Relaxed structures: Cmmm Ta5B6(010) on Pm-3m VIr3(110)

6 cells of Ta5B6(010) on 3 of VIr3(110), with [001] along [1-11]; the film is strained by +0.3% and −1.2% in the plane and +0.4% along its normal. The learned potential PET-MAD placed the film on the substrate, for up to three pairs of terminations. DFT then relaxed up to 6 Å on each side of the interface, with the rest of the substrate held and the rest of the film rigid, and the same atoms of each slab alone.

The interface (72 B, 45 Ir, 60 Ta and 15 V atoms), relaxed in r2SCAN+rVV10:
192
Lattice="3.7997 5.3735 0 -7.5993 5.3735 0 0 0 48" pbc="T T F"
Ir -3.801 5.37 6.577
Ir -0.002 5.37 6.577
Ir 3.798 5.37 6.577
V -3.798 2.692 6.667
V 0.002 2.692 6.667
V -3.798 8.066 6.667
Ir -1.9 1.35 7.711
Ir -1.901 4.021 7.711
Ir 1.899 4.021 7.711
Ir -5.7 6.723 7.711
Ir -1.9 6.723 7.711
Ir -1.9 9.394 7.711
Ir -3.8 2.687 9.131
Ir -0.001 2.687 9.131
V -7.597 5.374 9.136
V -3.798 5.374 9.136
V 0.002 5.374 9.136
Ir -3.8 8.06 9.131
Ir -5.7 4.031 10.469
Ir -1.9 4.031 10.469
Ir 1.899 4.031 10.469
Ir -5.7 6.715 10.467
Ir -1.9 6.715 10.467
Ir 1.899 6.715 10.467
Ir 0 0 11.817
V -3.8 2.687 11.817
V 0 2.687 11.817
Ir -3.8 5.373 11.817
Ir 0 5.373 11.817
V -3.8 8.06 11.817
Ir -1.9 1.343 13.161
Ir -5.699 4.03 13.161
Ir -1.9 4.03 13.161
Ir 1.9 4.03 13.161
Ir -5.699 6.717 13.161
Ir -1.9 6.717 13.161
Ir -3.806 2.707 14.501
Ir 0.002 2.688 14.487
Ir -3.798 8.055 14.517
V -3.801 5.381 14.592
V -0.003 5.384 14.552
V -3.789 10.735 14.58
Ir -1.888 4.037 15.831
Ir 1.891 4.038 15.799
Ir -1.893 6.724 15.84
Ir 1.904 6.702 15.76
Ir -5.708 4.037 15.867
Ir -5.711 6.719 15.856
Ir 0.035 5.41 17.108
V -3.705 2.737 17.234
V -0.02 2.67 17.235
Ir 3.723 5.343 17.168
Ir -3.777 5.399 17.183
V -3.831 8.048 17.313
Ir -1.919 1.417 18.434
Ir 1.802 3.927 18.497
Ir -5.685 4.038 18.548
Ir -1.793 4.162 18.517
Ir -5.777 6.629 18.522
Ir -1.789 6.814 18.514
B -0.617 8.356 19.866
B 0.057 3.969 19.958
B -6.856 4.977 19.998
B -4.992 7.742 20.014
B -2.451 5.657 20.066
B 2.003 6.629 20.333
Ta 0.364 1.747 20.933
Ta -4.66 5.347 20.89
Ta -0.212 6.22 20.911
Ta -2.796 8.008 20.886
Ta -2.136 3.46 20.963
Ta 2.29 4.472 20.999
B -0.57 8.456 21.71
B 0.069 3.98 21.756
B -6.871 4.886 21.768
B -2.45 5.752 21.794
B -4.988 7.586 21.776
B -1.821 1.289 21.956
B -5.615 3.985 22.727
B -0.529 0.404 22.844
B 1.338 3.092 22.789
B -1.182 4.871 22.784
B -3.721 6.672 22.768
B 0.683 7.559 22.817
Ta -3.414 4.424 23.502
Ta -5.922 6.226 23.515
Ta -1.512 7.118 23.502
Ta -4.027 8.906 23.513
Ta -0.864 2.652 23.55
Ta 1.017 5.315 23.554
Ta -0.554 0.401 25.335
Ta -3.088 2.192 25.335
Ta 1.345 3.087 25.335
Ta -5.621 3.983 25.335
Ta -1.188 4.878 25.335
Ta -3.721 6.67 25.335
B -0.871 2.639 26.073
B -3.404 4.43 26.073
B 1.029 5.326 26.073
B -5.937 6.221 26.073
B -1.504 7.117 26.073
B -4.037 8.908 26.073
B 0.396 1.744 27.125
B -2.137 3.535 27.125
B 2.296 4.431 27.125
B -4.67 5.326 27.125
B -0.238 6.222 27.125
B -2.771 8.013 27.125
Ta -1.82 1.296 27.862
Ta -4.354 3.087 27.862
Ta 0.079 3.983 27.862
Ta -6.887 4.878 27.862
Ta -2.454 5.774 27.862
Ta -4.987 7.565 27.862
Ta 0.395 1.744 29.674
Ta -2.138 3.535 29.674
Ta 2.295 4.43 29.674
Ta -4.671 5.326 29.674
Ta -0.238 6.222 29.674
Ta -2.771 8.013 29.674
B -1.82 1.295 30.398
B -4.354 3.086 30.398
B 0.079 3.982 30.398
B -6.887 4.878 30.398
B -2.454 5.773 30.398
B -4.987 7.564 30.398
B -0.554 0.4 31.37
B -3.087 2.191 31.37
B 1.346 3.087 31.37
B -5.62 3.982 31.37
B -1.187 4.878 31.37
B -3.72 6.669 31.37
Ta -0.87 2.64 32.27
Ta -3.403 4.431 32.27
Ta 1.03 5.326 32.27
Ta -5.936 6.222 32.27
Ta -1.503 7.118 32.27
Ta -4.036 8.909 32.27
B -0.554 0.4 33.171
B -3.087 2.192 33.171
B 1.346 3.087 33.171
B -5.62 3.983 33.171
B -1.187 4.878 33.171
B -3.72 6.67 33.171
B -1.821 1.296 34.143
B -4.354 3.087 34.143
B 0.078 3.983 34.143
B -6.887 4.878 34.143
B -2.455 5.774 34.143
B -4.988 7.565 34.143
Ta 0.396 1.744 34.866
Ta -2.137 3.535 34.866
Ta 2.296 4.43 34.866
Ta -4.671 5.326 34.866
Ta -0.238 6.222 34.866
Ta -2.771 8.013 34.866
Ta -1.821 1.295 36.672
Ta -4.354 3.086 36.672
Ta 0.079 3.982 36.672
Ta -6.887 4.878 36.672
Ta -2.454 5.773 36.672
Ta -4.988 7.564 36.672
B 0.396 1.742 37.398
B -2.137 3.534 37.398
B 2.296 4.429 37.398
B -4.67 5.325 37.398
B -0.237 6.22 37.398
B -2.771 8.011 37.398
B -0.871 2.638 38.47
B -3.404 4.429 38.47
B 1.029 5.325 38.47
B -5.937 6.221 38.47
B -1.504 7.116 38.47
B -4.037 8.907 38.47
Ta -0.553 0.398 39.157
Ta -3.086 2.189 39.157
Ta 1.347 3.085 39.157
Ta -5.62 3.98 39.157
Ta -1.187 4.876 39.157
Ta -3.72 6.667 39.157
Ta -0.869 2.636 41.06
Ta -3.402 4.428 41.06
Ta 1.031 5.323 41.06
Ta -5.935 6.219 41.06
Ta -1.502 7.114 41.06
Ta -4.035 8.905 41.06
B -0.552 0.398 41.444
B -3.085 2.189 41.444
B 1.348 3.084 41.444
B -5.618 3.98 41.444
B -1.185 4.875 41.444
B -3.718 6.667 41.444

The strained slab of Cmmm Ta5B6(010) alone (72 B and 60 Ta atoms), relaxed in r2SCAN+rVV10:
132
Lattice="3.7997 5.3735 0 -7.5993 5.3735 0 0 0 34.56" pbc="T T F"
B -1.817 1.322 6.628
B -4.351 3.114 6.628
B 0.082 4.009 6.628
B -6.884 4.905 6.628
B -2.451 5.8 6.628
B -4.984 7.591 6.628
Ta 0.4 1.77 7.37
Ta -2.133 3.562 7.369
Ta 2.299 4.457 7.37
Ta -4.666 5.353 7.37
Ta -0.233 6.249 7.37
Ta -2.767 8.039 7.37
B -1.817 1.323 8.337
B -4.35 3.114 8.337
B 0.083 4.009 8.337
B -6.883 4.905 8.337
B -2.45 5.8 8.337
B -4.983 7.592 8.337
B -0.55 0.427 9.306
B -3.083 2.218 9.306
B 1.35 3.114 9.306
B -5.616 4.01 9.306
B -1.183 4.905 9.306
B -3.717 6.696 9.306
Ta -0.867 2.666 10.026
Ta -3.4 4.457 10.026
Ta 1.033 5.353 10.026
Ta -5.933 6.248 10.026
Ta -1.5 7.144 10.026
Ta -4.033 8.935 10.026
Ta -0.55 0.427 11.834
Ta -3.083 2.218 11.834
Ta 1.349 3.114 11.834
Ta -5.617 4.009 11.834
Ta -1.184 4.905 11.834
Ta -3.717 6.696 11.834
B -0.866 2.665 12.572
B -3.4 4.457 12.572
B 1.033 5.352 12.572
B -5.933 6.248 12.572
B -1.5 7.143 12.572
B -4.033 8.934 12.572
B 0.4 1.77 13.625
B -2.133 3.562 13.625
B 2.3 4.457 13.625
B -4.666 5.353 13.625
B -0.233 6.248 13.625
B -2.767 8.04 13.625
Ta -1.816 1.322 14.362
Ta -4.349 3.114 14.362
Ta 0.083 4.009 14.362
Ta -6.883 4.905 14.362
Ta -2.45 5.8 14.362
Ta -4.983 7.591 14.362
Ta 0.4 1.77 16.174
Ta -2.133 3.561 16.174
Ta 2.3 4.457 16.174
Ta -4.666 5.353 16.174
Ta -0.234 6.248 16.174
Ta -2.767 8.039 16.174
B -1.816 1.322 16.897
B -4.349 3.113 16.897
B 0.084 4.008 16.897
B -6.883 4.904 16.897
B -2.45 5.8 16.897
B -4.983 7.591 16.897
B -0.549 0.426 17.869
B -3.083 2.218 17.869
B 1.35 3.113 17.869
B -5.616 4.009 17.869
B -1.183 4.904 17.869
B -3.716 6.696 17.869
Ta -0.866 2.666 18.769
Ta -3.399 4.457 18.769
Ta 1.034 5.353 18.769
Ta -5.932 6.248 18.769
Ta -1.499 7.144 18.769
Ta -4.032 8.935 18.769
B -0.55 0.427 19.67
B -3.083 2.218 19.67
B 1.35 3.114 19.67
B -5.616 4.009 19.67
B -1.183 4.905 19.67
B -3.716 6.696 19.67
B -1.817 1.322 20.642
B -4.35 3.114 20.642
B 0.083 4.009 20.642
B -6.883 4.905 20.642
B -2.45 5.8 20.642
B -4.983 7.592 20.642
Ta 0.4 1.77 21.365
Ta -2.133 3.561 21.365
Ta 2.3 4.457 21.365
Ta -4.666 5.353 21.365
Ta -0.233 6.248 21.365
Ta -2.767 8.039 21.365
Ta -1.817 1.322 23.171
Ta -4.35 3.113 23.171
Ta 0.083 4.008 23.171
Ta -6.883 4.904 23.171
Ta -2.45 5.8 23.171
Ta -4.983 7.591 23.171
B 0.4 1.769 23.898
B -2.133 3.56 23.898
B 2.3 4.456 23.898
B -4.666 5.351 23.898
B -0.233 6.247 23.898
B -2.766 8.038 23.898
B -0.867 2.665 24.969
B -3.4 4.456 24.969
B 1.033 5.351 24.969
B -5.933 6.247 24.969
B -1.5 7.143 24.969
B -4.033 8.934 24.969
Ta -0.549 0.424 25.656
Ta -3.082 2.216 25.656
Ta 1.351 3.111 25.656
Ta -5.615 4.007 25.656
Ta -1.182 4.902 25.656
Ta -3.715 6.694 25.656
Ta -0.865 2.663 27.559
Ta -3.398 4.454 27.559
Ta 1.035 5.35 27.559
Ta -5.931 6.245 27.559
Ta -1.498 7.141 27.559
Ta -4.031 8.932 27.559
B -0.548 0.424 27.943
B -3.081 2.215 27.943
B 1.352 3.111 27.943
B -5.614 4.006 27.943
B -1.181 4.902 27.943
B -3.714 6.693 27.943

The interface (72 B, 45 Ir, 60 Ta and 15 V atoms), relaxed in r2SCAN+rVV10:
192
Lattice="3.7997 5.3735 0 -7.5993 5.3735 0 0 0 48" pbc="T T F"
Ir -3.801 5.37 6.624
Ir -0.002 5.37 6.624
Ir 3.798 5.37 6.624
V -3.798 2.692 6.713
V 0.002 2.692 6.713
V -3.798 8.066 6.713
Ir -1.9 1.35 7.758
Ir -1.901 4.021 7.758
Ir 1.899 4.021 7.758
Ir -5.7 6.723 7.758
Ir -1.9 6.723 7.758
Ir -1.9 9.394 7.758
Ir -3.8 2.687 9.178
Ir -0.001 2.687 9.178
V -7.597 5.374 9.182
V -3.798 5.374 9.182
V 0.002 5.374 9.182
Ir -3.8 8.06 9.178
Ir -5.7 4.031 10.516
Ir -1.9 4.031 10.516
Ir 1.899 4.031 10.516
Ir -5.7 6.715 10.514
Ir -1.9 6.715 10.514
Ir 1.899 6.715 10.514
Ir 0 0 11.864
V -3.8 2.687 11.864
V 0 2.687 11.864
Ir -3.8 5.373 11.864
Ir 0 5.373 11.864
V -3.8 8.06 11.864
Ir -1.9 1.343 13.207
Ir -5.699 4.03 13.207
Ir -1.9 4.03 13.207
Ir 1.9 4.03 13.207
Ir -5.699 6.717 13.207
Ir -1.9 6.717 13.207
Ir -0.002 8.051 14.531
Ir 0.003 2.673 14.562
V -3.806 5.374 14.6
V 0 5.356 14.631
V 3.796 5.373 14.628
Ir -3.805 8.069 14.55
Ir -1.9 4.046 15.825
Ir -5.683 4.019 15.873
Ir 1.895 4.027 15.902
Ir -5.682 6.709 15.893
Ir -1.906 6.71 15.857
Ir 1.892 6.707 15.891
Ir -0.061 5.341 17.221
Ir -7.566 5.361 17.212
Ir -3.745 5.374 17.177
V -0.074 2.651 17.279
V -0.089 8.021 17.318
V -3.738 8.064 17.344
Ir -2.017 3.844 18.501
Ir -5.626 4.165 18.545
Ir 1.873 6.609 18.542
Ir 1.843 4.012 18.568
Ir -1.904 6.718 18.581
Ir -5.655 6.785 18.559
B -4.472 8.34 19.951
B -3.82 3.934 20.138
B 0.629 4.826 20.191
B -1.3 2.197 20.276
B -6.328 5.66 20.257
B -1.916 6.609 20.569
Ta 0.884 2.575 20.735
Ta -4.12 6.127 20.741
Ta 0.28 7.096 20.724
Ta 2.864 5.279 20.752
Ta -1.582 4.451 20.866
Ta -2.25 8.777 20.858
Ta -1.294 2.13 22.648
Ta 0.645 4.824 22.639
Ta -6.334 5.707 22.646
Ta -4.47 8.387 22.615
Ta -3.814 3.92 22.656
Ta -1.914 6.611 22.743
B 0.93 2.574 23.341
B 2.843 5.266 23.342
B -1.59 4.365 23.383
B -4.136 6.154 23.353
B 0.308 7.056 23.356
B -2.237 8.85 23.382
B -0.323 3.47 24.345
B 1.571 6.16 24.345
B -5.398 7.052 24.338
B -3.507 9.738 24.339
B -2.877 5.252 24.369
B -0.948 7.963 24.367
Ta -0.013 1.231 25.257
Ta -2.54 3.023 25.269
Ta 1.886 3.917 25.255
Ta -5.084 4.815 25.266
Ta -0.643 5.705 25.272
Ta -3.183 7.507 25.267
B -0.329 3.471 26.153
B -2.862 5.262 26.153
B 1.571 6.157 26.153
B -5.395 7.053 26.153
B -0.962 7.949 26.153
B -3.496 9.74 26.153
B 0.937 2.575 27.125
B -1.596 4.366 27.125
B 2.836 5.262 27.125
B -4.13 6.157 27.125
B 0.303 7.053 27.125
B -2.23 8.844 27.125
Ta -1.279 2.127 27.848
Ta -3.812 3.918 27.848
Ta 0.62 4.814 27.848
Ta -6.346 5.71 27.848
Ta -1.913 6.605 27.848
Ta -4.446 8.396 27.848
Ta 0.937 2.575 29.66
Ta -1.596 4.366 29.66
Ta 2.837 5.262 29.66
Ta -4.129 6.158 29.66
Ta 0.303 7.053 29.66
Ta -2.23 8.844 29.66
B -1.279 2.127 30.398
B -3.812 3.918 30.398
B 0.621 4.814 30.398
B -6.345 5.709 30.398
B -1.912 6.605 30.398
B -4.446 8.396 30.398
B -0.013 1.232 31.45
B -2.546 3.023 31.45
B 1.887 3.919 31.45
B -5.079 4.814 31.45
B -0.646 5.71 31.45
B -3.179 7.501 31.45
Ta -0.329 3.471 32.187
Ta -2.862 5.262 32.187
Ta 1.571 6.157 32.187
Ta -5.395 7.053 32.187
Ta -0.963 7.948 32.187
Ta -3.496 9.74 32.187
Ta -0.013 1.232 33.999
Ta -2.546 3.023 33.999
Ta 1.887 3.918 33.999
Ta -5.079 4.814 33.999
Ta -0.646 5.71 33.999
Ta -3.179 7.501 33.999
B -0.329 3.47 34.723
B -2.862 5.261 34.723
B 1.571 6.157 34.723
B -5.395 7.052 34.723
B -0.962 7.948 34.723
B -3.496 9.739 34.723
B 0.938 2.575 35.695
B -1.595 4.366 35.695
B 2.837 5.261 35.695
B -4.129 6.157 35.695
B 0.304 7.053 35.695
B -2.229 8.844 35.695
Ta -1.278 2.128 36.595
Ta -3.811 3.919 36.595
Ta 0.622 4.814 36.595
Ta -6.345 5.71 36.595
Ta -1.912 6.606 36.595
Ta -4.445 8.397 36.595
B 0.937 2.574 37.477
B -1.596 4.366 37.477
B 2.837 5.261 37.477
B -4.129 6.157 37.477
B 0.304 7.052 37.477
B -2.229 8.844 37.477
B -0.33 3.47 38.484
B -2.863 5.261 38.484
B 1.57 6.157 38.484
B -5.396 7.052 38.484
B -0.963 7.948 38.484
B -3.496 9.739 38.484
Ta -0.011 1.231 39.146
Ta -2.544 3.022 39.146
Ta 1.889 3.917 39.146
Ta -5.077 4.813 39.146
Ta -0.644 5.709 39.146
Ta -3.177 7.5 39.146
Ta -0.326 3.469 41.047
Ta -2.86 5.26 41.047
Ta 1.573 6.155 41.047
Ta -5.393 7.051 41.047
Ta -0.96 7.947 41.047
Ta -3.493 9.738 41.047
B -0.01 1.23 41.428
B -2.543 3.021 41.428
B 1.89 3.916 41.428
B -5.076 4.812 41.428
B -0.643 5.708 41.428
B -3.176 7.499 41.428

The strained slab of Cmmm Ta5B6(010) alone (72 B and 60 Ta atoms), relaxed in r2SCAN+rVV10:
132
Lattice="3.7997 5.3735 0 -7.5993 5.3735 0 0 0 34.56" pbc="T T F"
B -1.284 2.087 6.671
B -3.817 3.878 6.671
B 0.616 4.774 6.671
B -6.35 5.67 6.671
B -1.917 6.565 6.671
B -4.45 8.356 6.671
Ta 0.932 2.535 7.098
Ta -1.601 4.326 7.098
Ta 2.832 5.222 7.098
Ta -4.134 6.117 7.098
Ta 0.299 7.013 7.098
Ta -2.234 8.804 7.098
Ta -1.284 2.087 9.026
Ta -3.817 3.878 9.026
Ta 0.616 4.774 9.026
Ta -6.35 5.67 9.026
Ta -1.917 6.565 9.026
Ta -4.45 8.357 9.026
B 0.932 2.535 9.689
B -1.601 4.326 9.689
B 2.832 5.222 9.689
B -4.134 6.117 9.689
B 0.299 7.013 9.689
B -2.234 8.804 9.689
B -0.334 3.431 10.701
B -2.867 5.222 10.701
B 1.566 6.117 10.701
B -5.4 7.013 10.701
B -0.967 7.909 10.701
B -3.501 9.7 10.701
Ta -0.018 1.192 11.615
Ta -2.551 2.983 11.615
Ta 1.882 3.879 11.615
Ta -5.084 4.774 11.615
Ta -0.651 5.67 11.615
Ta -3.184 7.461 11.615
B -0.334 3.431 12.503
B -2.867 5.222 12.503
B 1.566 6.118 12.503
B -5.4 7.013 12.503
B -0.967 7.909 12.503
B -3.5 9.7 12.503
B 0.932 2.535 13.475
B -1.601 4.326 13.475
B 2.832 5.222 13.475
B -4.135 6.118 13.475
B 0.298 7.013 13.475
B -2.235 8.804 13.475
Ta -1.284 2.087 14.198
Ta -3.817 3.878 14.198
Ta 0.615 4.774 14.198
Ta -6.35 5.67 14.198
Ta -1.918 6.565 14.198
Ta -4.451 8.356 14.198
Ta 0.932 2.535 16.01
Ta -1.601 4.327 16.01
Ta 2.832 5.222 16.01
Ta -4.134 6.118 16.01
Ta 0.299 7.013 16.01
Ta -2.234 8.805 16.01
B -1.284 2.087 16.748
B -3.817 3.878 16.748
B 0.616 4.774 16.748
B -6.35 5.669 16.748
B -1.917 6.565 16.748
B -4.45 8.356 16.748
B -0.018 1.192 17.801
B -2.551 2.983 17.801
B 1.882 3.879 17.801
B -5.084 4.774 17.801
B -0.651 5.67 17.801
B -3.184 7.461 17.801
Ta -0.334 3.431 18.538
Ta -2.867 5.222 18.538
Ta 1.566 6.117 18.538
Ta -5.4 7.013 18.538
Ta -0.967 7.909 18.538
Ta -3.501 9.7 18.538
Ta -0.018 1.192 20.35
Ta -2.551 2.983 20.35
Ta 1.882 3.878 20.35
Ta -5.084 4.774 20.35
Ta -0.651 5.67 20.35
Ta -3.184 7.461 20.35
B -0.334 3.43 21.073
B -2.867 5.221 21.073
B 1.566 6.117 21.073
B -5.4 7.012 21.073
B -0.967 7.908 21.073
B -3.5 9.699 21.073
B 0.933 2.535 22.045
B -1.6 4.326 22.045
B 2.833 5.222 22.045
B -4.133 6.117 22.045
B 0.299 7.013 22.045
B -2.234 8.804 22.045
Ta -1.283 2.088 22.946
Ta -3.816 3.879 22.946
Ta 0.617 4.774 22.946
Ta -6.349 5.67 22.946
Ta -1.917 6.566 22.946
Ta -4.45 8.357 22.946
B 0.932 2.535 23.827
B -1.601 4.326 23.827
B 2.832 5.221 23.827
B -4.134 6.117 23.827
B 0.299 7.013 23.827
B -2.234 8.804 23.827
B -0.334 3.43 24.834
B -2.868 5.221 24.834
B 1.565 6.117 24.834
B -5.401 7.012 24.834
B -0.968 7.908 24.834
B -3.501 9.699 24.834
Ta -0.016 1.191 25.497
Ta -2.549 2.982 25.497
Ta 1.884 3.878 25.497
Ta -5.082 4.773 25.497
Ta -0.649 5.669 25.497
Ta -3.182 7.46 25.497
Ta -0.331 3.429 27.398
Ta -2.864 5.22 27.398
Ta 1.568 6.115 27.398
Ta -5.397 7.011 27.398
Ta -0.965 7.907 27.398
Ta -3.498 9.698 27.398
B -0.015 1.19 27.778
B -2.548 2.981 27.778
B 1.885 3.877 27.778
B -5.081 4.772 27.778
B -0.648 5.668 27.778
B -3.181 7.459 27.778

The interface (72 B, 45 Ir, 60 Ta and 15 V atoms), relaxed in r2SCAN+rVV10:
192
Lattice="3.7997 5.3735 0 -7.5993 5.3735 0 0 0 48" pbc="T T F"
Ir -5.695 4.08 6.585
Ir -1.896 4.08 6.585
Ir 1.904 4.08 6.585
Ir -5.698 6.669 6.583
Ir -1.898 6.669 6.583
Ir 1.901 6.669 6.583
V -7.596 5.374 7.708
V -3.797 5.374 7.708
V 0.003 5.374 7.708
Ir -3.798 2.688 7.853
Ir 0.002 2.688 7.853
Ir -3.798 8.062 7.853
Ir -1.899 1.347 9.183
Ir -1.901 4.025 9.186
Ir 1.899 4.025 9.186
Ir -5.698 6.72 9.183
Ir -1.898 6.72 9.183
Ir -1.901 9.398 9.186
Ir 0.001 0.001 10.527
V -3.797 2.685 10.472
V 0.003 2.685 10.472
Ir -3.799 5.375 10.527
Ir 0.001 5.375 10.527
V -3.797 8.059 10.472
Ir -1.9 1.343 11.85
Ir -5.699 4.03 11.85
Ir -1.9 4.03 11.85
Ir 1.9 4.03 11.85
Ir -5.699 6.717 11.85
Ir -1.9 6.717 11.85
V 0 0 13.193
Ir -3.8 2.687 13.193
Ir 0 2.687 13.193
V -3.8 5.373 13.193
V 0 5.373 13.193
Ir -3.8 8.06 13.193
Ir 1.89 4.023 14.546
Ir -5.697 6.718 14.541
Ir -1.899 1.362 14.562
Ir -1.893 4.036 14.551
Ir -1.911 6.713 14.554
Ir -1.9 9.384 14.563
V 0.004 2.684 15.819
Ir 3.793 5.366 15.809
V -3.799 2.686 15.915
Ir -3.83 5.372 15.877
Ir 0.026 5.38 15.869
V -3.808 8.061 15.85
Ir -1.905 4.034 17.212
Ir 1.964 4.023 17.229
Ir -5.798 6.72 17.209
Ir -1.891 6.713 17.223
Ir -1.808 1.387 17.29
Ir -1.993 9.35 17.282
V -3.868 5.24 18.438
V 0.073 5.518 18.428
V -3.785 10.733 18.424
Ir -3.785 2.693 18.569
Ir 0.056 2.918 18.576
Ir -3.911 7.803 18.589
B 1.378 7.082 19.835
B -5.04 3.717 19.891
B -5.657 8.093 19.974
B -0.538 4.449 20.104
B -3.113 6.352 20.073
B -7.54 5.398 20.347
Ta -2.757 4.1 20.849
Ta 1.667 4.941 20.904
Ta -5.341 5.874 20.875
Ta -0.907 6.711 20.873
Ta -0.236 2.192 21
Ta -3.433 8.606 20.987
B -2.466 1.81 21.72
B -5.004 3.625 21.733
B -0.572 4.488 21.814
B -3.098 6.312 21.8
B -5.638 8.092 21.774
B -7.534 5.4 21.97
B -3.732 2.717 22.692
B -1.23 0.918 22.828
B 0.701 3.605 22.795
B -6.244 4.507 22.828
B -1.837 5.401 22.772
B -4.371 7.2 22.784
Ta -1.538 3.158 23.498
Ta -4.046 4.952 23.5
Ta 0.374 5.855 23.505
Ta -6.57 6.753 23.548
Ta -2.135 7.645 23.494
Ta -4.697 9.421 23.551
Ta -1.202 0.923 25.33
Ta -3.736 2.714 25.33
Ta 0.697 3.61 25.33
Ta -6.269 4.506 25.33
Ta -1.836 5.401 25.33
Ta -4.369 7.192 25.33
B -1.519 3.162 26.068
B -4.052 4.953 26.068
B 0.381 5.848 26.068
B -6.585 6.744 26.068
B -2.152 7.64 26.068
B -4.685 9.431 26.068
B -0.252 2.267 27.121
B -2.785 4.058 27.121
B 1.648 4.953 27.121
B -5.318 5.849 27.121
B -0.885 6.745 27.121
B -3.419 8.536 27.121
Ta -2.469 1.819 27.858
Ta -5.002 3.61 27.858
Ta -0.569 4.505 27.858
Ta -7.535 5.401 27.858
Ta -3.102 6.296 27.858
Ta -5.635 8.088 27.858
Ta -0.252 2.266 29.67
Ta -2.786 4.058 29.67
Ta 1.647 4.953 29.67
Ta -5.319 5.849 29.67
Ta -0.886 6.744 29.67
Ta -3.419 8.536 29.67
B -2.468 1.818 30.393
B -5.002 3.609 30.393
B -0.569 4.505 30.393
B -7.535 5.4 30.393
B -3.102 6.296 30.393
B -5.635 8.087 30.393
B -1.202 0.923 31.365
B -3.735 2.714 31.365
B 0.698 3.61 31.365
B -6.268 4.505 31.365
B -1.835 5.401 31.365
B -4.368 7.192 31.365
Ta -1.518 3.162 32.265
Ta -4.051 4.954 32.265
Ta 0.382 5.849 32.265
Ta -6.584 6.745 32.265
Ta -2.151 7.64 32.265
Ta -4.684 9.432 32.265
B -1.202 0.923 33.166
B -3.735 2.714 33.166
B 0.698 3.61 33.166
B -6.268 4.505 33.166
B -1.835 5.401 33.166
B -4.368 7.192 33.166
B -2.469 1.819 34.138
B -5.002 3.61 34.138
B -0.569 4.505 34.138
B -7.535 5.401 34.138
B -3.103 6.297 34.138
B -5.636 8.088 34.138
Ta -0.252 2.266 34.861
Ta -2.785 4.058 34.861
Ta 1.647 4.953 34.861
Ta -5.319 5.849 34.861
Ta -0.886 6.744 34.861
Ta -3.419 8.536 34.861
Ta -2.469 1.818 36.667
Ta -5.002 3.609 36.667
Ta -0.569 4.505 36.667
Ta -7.535 5.4 36.667
Ta -3.102 6.296 36.667
Ta -5.636 8.087 36.667
B -0.252 2.265 37.394
B -2.785 4.056 37.394
B 1.648 4.952 37.394
B -5.318 5.848 37.394
B -0.885 6.743 37.394
B -3.418 8.534 37.394
B -1.519 3.161 38.465
B -4.052 4.952 38.465
B 0.381 5.848 38.465
B -6.585 6.743 38.465
B -2.152 7.639 38.465
B -4.685 9.43 38.465
Ta -1.201 0.921 39.152
Ta -3.734 2.712 39.152
Ta 0.699 3.607 39.152
Ta -6.267 4.503 39.152
Ta -1.834 5.399 39.152
Ta -4.368 7.19 39.152
Ta -1.517 3.159 41.055
Ta -4.05 4.95 41.055
Ta 0.383 5.846 41.055
Ta -6.583 6.741 41.055
Ta -2.15 7.637 41.055
Ta -4.683 9.428 41.055
B -1.2 0.92 41.439
B -3.733 2.711 41.439
B 0.7 3.607 41.439
B -6.266 4.503 41.439
B -1.833 5.398 41.439
B -4.367 7.189 41.439
